Relaxed structures: R-3m Ge4As2Te7(0001) on Fd-3m Ge(111)

1 cell of Ge4As2Te7(0001) on 1 of Ge(111), with [11-20] along [10-1]; the film is strained by −3.4% and −3.4% in the plane and +3.4% along its normal. The learned potential PET-MAD placed the film on the substrate, for up to three pairs of terminations. DFT then relaxed up to 6 Å on each side of the interface, with the rest of the substrate held and the rest of the film rigid, and the same atoms of each slab alone.

The interface (2 As, 18 Ge, 1 H and 7 Te atoms), relaxed in r2SCAN+rVV10:
28
Lattice="4.0008 0 0 -2.0004 3.4648 0 0 0 60.48" pbc="T T F"
H 2.011 1.156 7.393
Ge 2.009 1.157 8.934
Ge 0.008 2.312 9.713
Ge 0.007 2.311 12.158
Ge 0.007 0.001 12.981
Ge 0 0 15.43
Ge 2 1.155 16.246
Ge 2 1.155 18.696
Ge 0 2.31 19.513
Ge 0 2.31 21.963
Ge 0 0 22.78
Ge -1.994 3.458 25.237
Ge 2.006 1.149 26.059
Ge 2.019 1.135 28.519
Ge 0.02 2.29 29.391
Te 1.97 3.45 31.691
As 1.972 1.133 33.278
Te -0.012 2.288 35.269
Ge 1.969 3.441 36.968
Te 1.966 1.152 38.799
Ge -0.031 2.288 40.587
Te 1.966 3.463 42.385
Ge 1.97 1.133 44.22
Te -0.034 2.306 45.978
Ge 1.971 3.442 47.841
Te 1.97 1.151 49.553
As -0.024 2.287 51.449
Te 1.968 3.462 53.055

The strained slab of R-3m Ge4As2Te7(0001) alone (2 As, 4 Ge and 7 Te atoms), relaxed in r2SCAN+rVV10:
13
Lattice="4.0008 0 0 -2.0004 3.4648 0 0 0 34.56" pbc="T T F"
Te 2.003 3.428 6.644
As 1.99 1.104 8.215
Te 0.007 2.269 10.11
Ge 1.996 3.413 11.848
Te 1.993 1.124 13.679
Ge -0.004 2.26 15.466
Te 1.993 3.435 17.265
Ge 1.996 1.105 19.1
Te -0.008 2.279 20.858
Ge 1.998 3.414 22.72
Te 1.997 1.124 24.433
As 0.003 2.26 26.329
Te 1.995 3.435 27.934
